Relaxed surfaces of BaNiO3 (P63/mmc)

Miller indices refer to the conventional cell with roughly a = 5.6 Å, c = 4.8 Å. A slab's termination, or an adsorbate's site, needn't be the most stable one. Unless it was free, the lattice is the bulk crystal's, which may come from another functional.

A (10-11) slab (12 Ba, 12 Ni and 36 O atoms), relaxed in r2SCAN:
60
Lattice="5.6497 0 0 0 13.6792 0 0 0 26.0566" pbc="T T F"
Ni 0 2.023 7.57
O 1.326 3.078 8.024
O 4.324 3.078 8.024
O 1.433 9.982 8.553
O 4.217 9.982 8.553
O 0 1.287 9.153
Ba 0 12.039 9.344
Ni 0 3.365 9.387
O 0 5.198 9.41
Ba 2.825 5.551 9.487
O 2.825 12.143 9.514
Ni 2.825 10.113 9.572
Ba 2.825 1.431 9.905
O 2.825 8.309 10.005
Ba 0 8.36 10.056
O 1.248 3.555 10.768
O 4.402 3.555 10.768
O 1.585 10.612 11.077
O 4.065 10.612 11.077
Ni 0 4.89 11.245
Ni 2.825 11.946 11.334
O 1.243 6.2 11.635
O 4.407 6.2 11.635
O 1.583 13.361 11.697
O 4.066 13.361 11.697
Ba 0 1.838 12.708
Ba 2.825 8.692 12.741
O 0 8.372 12.829
O 2.825 1.888 12.952
Ni 0 6.533 13.009
Ni 2.825 13.665 13.048
O 0 4.63 13.105
O 2.825 11.825 13.227
Ba 2.825 4.68 13.349
Ba 0 11.505 13.316
O 1.582 0.319 14.422
O 4.068 0.319 14.422
O 1.241 6.837 14.359
O 4.408 6.837 14.359
Ni 0 8.252 14.722
Ni 2.825 1.629 14.811
O 1.24 9.586 14.979
O 4.41 9.586 14.979
O 1.577 2.964 15.289
O 4.073 2.964 15.289
Ba 2.825 11.838 16.001
O 0 11.889 16.051
Ba 0 5.087 16.151
O 0 8.054 16.543
Ni 0 10.084 16.485
Ba 0 0.967 16.57
O 2.825 1.321 16.647
Ni 2.825 3.153 16.669
Ba 2.825 8.159 16.713
O 2.825 5.232 16.903
O 1.392 10.215 17.504
O 4.257 10.215 17.504
O 1.499 3.44 18.033
O 4.15 3.44 18.033
Ni 2.825 4.496 18.487

A (10-11) slab with H added as an adsorbate (24 Ba, 1 H, 24 Ni and 72 O atoms), relaxed in r2SCAN with the first 62 atoms held:
121
Lattice="11.2994 0 0 0 13.6792 0 0 0 26.0566" pbc="T T F"
Ni 0 2.023 6.32
Ni 5.65 2.023 6.32
O 1.326 3.078 6.774
O 4.324 3.078 6.774
O 6.975 3.078 6.774
O 9.974 3.078 6.774
O 1.433 9.982 7.303
O 4.217 9.982 7.303
O 7.082 9.982 7.303
O 9.867 9.982 7.303
O 0 1.287 7.903
O 5.65 1.287 7.903
Ni 0 3.365 8.137
Ni 5.65 3.365 8.137
Ba 0 12.039 8.094
Ba 5.65 12.039 8.094
O 0 5.198 8.16
O 5.65 5.198 8.16
Ba 2.825 5.551 8.237
Ba 8.475 5.551 8.237
Ni 2.825 10.113 8.322
Ni 8.475 10.113 8.322
O 2.825 12.143 8.264
O 8.475 12.143 8.264
Ba 2.825 1.431 8.655
Ba 8.475 1.431 8.655
O 2.825 8.309 8.755
O 8.475 8.309 8.755
Ba 0 8.36 8.806
Ba 5.65 8.36 8.806
O 1.248 3.555 9.518
O 4.402 3.555 9.518
O 6.898 3.555 9.518
O 10.051 3.555 9.518
O 1.585 10.612 9.827
O 4.065 10.612 9.827
O 7.235 10.612 9.827
O 9.715 10.612 9.827
Ni 0 4.89 9.995
Ni 5.65 4.89 9.995
Ni 2.825 11.946 10.084
Ni 8.475 11.946 10.084
O 1.243 6.2 10.385
O 4.407 6.2 10.385
O 6.893 6.2 10.385
O 10.056 6.2 10.385
O 1.583 13.361 10.447
O 4.066 13.361 10.447
O 7.233 13.361 10.447
O 9.716 13.361 10.447
Ba 0 1.838 11.458
Ba 5.65 1.838 11.458
Ba 2.825 8.692 11.491
Ba 8.475 8.692 11.491
O 0 8.372 11.579
O 5.65 8.372 11.579
O 2.825 1.888 11.702
O 8.475 1.888 11.702
Ni 0 6.533 11.759
Ni 5.65 6.533 11.759
Ni 2.825 13.665 11.798
Ni 8.475 13.665 11.798
O 0 4.629 11.835
O 5.649 4.628 11.859
Ba 5.654 11.507 12.047
Ba 11.297 11.52 12.013
O 2.825 11.825 11.969
O 8.475 11.826 11.971
Ba 2.775 4.662 12.095
Ba 8.523 4.664 12.097
O 7.218 0.301 13.146
O 4.407 6.828 13.119
O 6.888 6.828 13.12
O 1.231 6.858 13.129
O 10.07 6.861 13.123
O 1.582 0.315 13.156
O 4.074 0.294 13.152
O 9.711 0.319 13.16
Ni 0.005 8.291 13.459
Ni 5.649 8.265 13.487
Ni 2.833 1.607 13.559
Ni 8.46 1.61 13.558
O 1.257 9.648 13.732
O 4.413 9.606 13.72
O 6.877 9.608 13.742
O 10.067 9.654 13.715
O 1.595 2.914 14.07
O 4.09 2.923 14.066
O 7.203 2.93 14.063
O 9.697 2.919 14.073
Ba 2.795 11.883 14.69
O 5.627 11.932 14.728
Ba 8.486 11.889 14.739
O 11.278 11.946 14.665
Ba 5.648 5.007 14.788
Ni 11.246 10.152 15.106
Ni 5.627 10.148 15.204
Ba 5.644 0.905 15.306
Ba 11.292 1.028 15.295
O 5.634 8.113 15.308
O 11.286 8.205 15.28
O 2.837 1.208 15.382
O 8.451 1.215 15.382
Ba 11.291 5.478 15.361
Ni 2.838 3.034 15.474
Ni 8.453 3.039 15.473
Ba 2.819 8.315 15.619
Ba 8.476 8.352 15.703
O 4.241 10.346 16.235
O 6.975 10.357 16.271
O 9.946 10.376 16.291
O 1.242 10.405 16.409
O 1.602 3.491 16.702
O 9.689 3.489 16.704
O 4.05 3.585 16.714
O 7.241 3.593 16.713
Ni 2.761 4.755 17.01
Ni 8.534 4.751 17.031
O 9.282 6.247 17.015
O 2.02 6.256 16.982
H 0.668 10.53 17.176

A (10-11) slab (24 Ba, 24 Ni and 72 O atoms), relaxed in r2SCAN with the first 62 atoms held:
120
Lattice="11.2994 0 0 0 13.6792 0 0 0 26.0566" pbc="T T F"
Ni 0 2.023 6.32
Ni 5.65 2.023 6.32
O 1.326 3.078 6.774
O 4.324 3.078 6.774
O 6.975 3.078 6.774
O 9.974 3.078 6.774
O 1.433 9.982 7.303
O 4.217 9.982 7.303
O 7.082 9.982 7.303
O 9.867 9.982 7.303
O 0 1.287 7.903
O 5.65 1.287 7.903
Ni 0 3.365 8.137
Ni 5.65 3.365 8.137
Ba 0 12.039 8.094
Ba 5.65 12.039 8.094
O 0 5.198 8.16
O 5.65 5.198 8.16
Ba 2.825 5.551 8.237
Ba 8.475 5.551 8.237
Ni 2.825 10.113 8.322
Ni 8.475 10.113 8.322
O 2.825 12.143 8.264
O 8.475 12.143 8.264
Ba 2.825 1.431 8.655
Ba 8.475 1.431 8.655
O 2.825 8.309 8.755
O 8.475 8.309 8.755
Ba 0 8.36 8.806
Ba 5.65 8.36 8.806
O 1.248 3.555 9.518
O 4.402 3.555 9.518
O 6.898 3.555 9.518
O 10.051 3.555 9.518
O 1.585 10.612 9.827
O 4.065 10.612 9.827
O 7.235 10.612 9.827
O 9.715 10.612 9.827
Ni 0 4.89 9.995
Ni 5.65 4.89 9.995
Ni 2.825 11.946 10.084
Ni 8.475 11.946 10.084
O 1.243 6.2 10.385
O 4.407 6.2 10.385
O 6.893 6.2 10.385
O 10.056 6.2 10.385
O 1.583 13.361 10.447
O 4.066 13.361 10.447
O 7.233 13.361 10.447
O 9.716 13.361 10.447
Ba 0 1.838 11.458
Ba 5.65 1.838 11.458
Ba 2.825 8.692 11.491
Ba 8.475 8.692 11.491
O 0 8.372 11.579
O 5.65 8.372 11.579
O 2.825 1.888 11.702
O 8.475 1.888 11.702
Ni 0 6.533 11.759
Ni 5.65 6.533 11.759
Ni 2.825 13.665 11.798
Ni 8.475 13.665 11.798
O 0 4.626 11.834
O 5.65 4.629 11.859
Ba 0 11.517 12.036
Ba 5.65 11.508 12.048
O 2.825 11.825 11.969
O 8.475 11.825 11.969
Ba 2.773 4.668 12.097
Ba 8.526 4.667 12.096
O 4.081 0.303 13.146
O 7.218 0.303 13.146
O 4.409 6.827 13.119
O 6.89 6.827 13.119
O 1.233 6.852 13.125
O 10.067 6.852 13.125
O 1.584 0.317 13.158
O 9.715 0.317 13.158
Ni 0 8.297 13.464
Ni 5.649 8.264 13.486
Ni 2.836 1.61 13.558
Ni 8.463 1.61 13.558
O 1.237 9.639 13.704
O 4.42 9.606 13.73
O 6.879 9.605 13.731
O 10.061 9.639 13.704
O 1.597 2.916 14.077
O 4.092 2.93 14.066
O 7.207 2.93 14.065
O 9.702 2.916 14.076
Ba 2.819 11.9 14.712
O 5.651 11.929 14.737
Ba 8.481 11.899 14.713
O -0.001 11.964 14.719
Ba 5.649 5.013 14.79
Ni 5.651 10.142 15.21
Ni -0.001 10.178 15.187
Ba 5.65 0.913 15.312
Ba -0.001 1.01 15.315
O 5.649 8.109 15.306
O -0.001 8.19 15.284
O 2.845 1.209 15.38
O 8.454 1.212 15.381
Ba -0.001 5.47 15.35
Ni 2.842 3.031 15.475
Ni 8.457 3.034 15.474
Ba 2.807 8.313 15.644
Ba 8.492 8.312 15.643
O 4.283 10.338 16.248
O 7.018 10.336 16.249
O 1.368 10.365 16.228
O 9.932 10.363 16.231
O 1.608 3.474 16.711
O 9.692 3.48 16.706
O 4.055 3.576 16.719
O 7.243 3.582 16.716
Ni 2.764 4.732 17.044
Ni 8.535 4.738 17.041
O 2.021 6.228 16.991
O 9.28 6.232 17
